Relaxed crystal structures

Ti2Fe2CoGa (P-3m1), relaxed in r2SCAN:
{"group": "P-3m1", "cell": {"a": 4.102, "c": 5.021}, "sites": [["Ga", "1a", 0, 0, 0], ["Ti", "2d", "1/3", "2/3", 0.6848], ["Fe", "2d", "1/3", "2/3", 0.1786], ["Co", "1b", 0, 0, 0.5]]}

Ti2Co3Ga (P-3m1), relaxed in r2SCAN:
{"group": "P-3m1", "cell": {"a": 4.135, "c": 5.093}, "sites": [["Ga", "1a", 0, 0, 0], ["Ti", "2d", "1/3", "2/3", 0.6832], ["Co", "2d", "1/3", "2/3", 0.181], ["Co", "1b", 0, 0, 0.5]]}

Ti2CoNi2Ga (P-3m1), relaxed in r2SCAN:
{"group": "P-3m1", "cell": {"a": 4.155, "c": 5.139}, "sites": [["Ga", "1a", 0, 0, 0], ["Ti", "2d", "1/3", "2/3", 0.6925], ["Ni", "2d", "1/3", "2/3", 0.2069], ["Co", "1b", 0, 0, 0.5]]}

Ti3CoNi2Ga3 (P-6), relaxed in r2SCAN:
{"group": "P-6", "cell": {"a": 6.78, "c": 3.065}, "sites": [["Ti", "3k", 0.6019, -0.008, 0.5], ["Ga", "3j", 0.2756, 0.0047, 0], ["Ni", "1b", 0, 0, 0.5], ["Co", "1c", "1/3", "2/3", 0], ["Ni", "1e", "2/3", "1/3", 0]]}

Ti3CoNi2Ga3 (P-62c), relaxed in r2SCAN:
{"group": "P-62c", "cell": {"a": 6.804, "c": 6.09}, "sites": [["Ti", "6g", 0.6074, 0, 0], ["Ga", "6h", 0.2743, 0.0003, 0.25], ["Ni", "2a", 0, 0, 0], ["Co", "2c", "1/3", "2/3", 0.25], ["Ni", "2d", "2/3", "1/3", 0.25]]}

Ti3MoGa4 (I4/mmm), relaxed in PBEsol:
{"group": "I4/mmm", "cell": {"a": 5.481, "c": 7.938}, "sites": [["Mo", "2a", 0, 0, 0], ["Ti", "2b", 0, 0, 0.5], ["Ti", "4c", 0, 0.5, 0], ["Ga", "8f", 0.25, 0.25, 0.25]]}

Ti2ReNi2Ga (P-3m1), relaxed in PBEsol:
{"group": "P-3m1", "cell": {"a": 4.189, "c": 5.215}, "sites": [["Ga", "1a", 0, 0, 0], ["Ti", "2d", "1/3", "2/3", 0.6915], ["Ni", "2d", "1/3", "2/3", 0.1978], ["Re", "1b", 0, 0, 0.5]]}

Ti2ReNi2Ga (P-3m1), relaxed in r2SCAN:
{"group": "P-3m1", "cell": {"a": 4.21, "c": 5.24}, "sites": [["Ga", "1a", 0, 0, 0], ["Ti", "2d", "1/3", "2/3", 0.6916], ["Ni", "2d", "1/3", "2/3", 0.1972], ["Re", "1b", 0, 0, 0.5]]}

Ti2TcNi2Ga (P-3m1), relaxed in r2SCAN:
{"group": "P-3m1", "cell": {"a": 4.192, "c": 5.244}, "sites": [["Ga", "1a", 0, 0, 0], ["Ti", "2d", "1/3", "2/3", 0.6894], ["Ni", "2d", "1/3", "2/3", 0.1951], ["Tc", "1b", 0, 0, 0.5]]}

Ti2TcNiCuGa (P3m1), relaxed in r2SCAN:
{"group": "P3m1", "cell": {"a": 4.202, "c": 5.332}, "sites": [["Ga", "1a", 0, 0, 0], ["Tc", "1a", 0, 0, 0.4988], ["Ti", "1b", "1/3", "2/3", 0.6777], ["Ni", "1b", "1/3", "2/3", 0.1874], ["Ti", "1c", "2/3", "1/3", 0.3117], ["Cu", "1c", "2/3", "1/3", 0.8113]]}

Ti2ReCoNiGa (P3m1), relaxed in r2SCAN:
{"group": "P3m1", "cell": {"a": 4.205, "c": 5.248}, "sites": [["Ga", "1a", 0, 0, 0], ["Re", "1a", 0, 0, 0.5007], ["Ti", "1b", "1/3", "2/3", 0.6897], ["Ni", "1b", "1/3", "2/3", 0.1829], ["Ti", "1c", "2/3", "1/3", 0.3182], ["Co", "1c", "2/3", "1/3", 0.8199]]}

Ti2ReNi2Ga (Cmcm), relaxed in r2SCAN:
{"group": "Cmcm", "cell": {"a": 4.81, "b": 8.84, "c": 7.823}, "sites": [["Ga", "4a", 0, 0, 0], ["Ti", "8f", 0, 0.3325, 0.0667], ["Re", "4c", 0, 0.8138, 0.25], ["Ni", "8g", 0.2563, 0.0745, 0.25]]}

Ti2ReNi2Ga (P-3m1), relaxed in r2SCAN:
{"group": "P-3m1", "cell": {"a": 4.207, "c": 10.494}, "sites": [["Ti", "1a", 0, 0, 0], ["Ni", "2d", "1/3", "2/3", 0.0699], ["Ga", "2d", "1/3", "2/3", 0.8395], ["Ni", "2c", 0, 0, 0.2483], ["Ti", "2d", "1/3", "2/3", 0.3176], ["Re", "2d", "1/3", "2/3", 0.5903], ["Ti", "1b", 0, 0, 0.5]]}
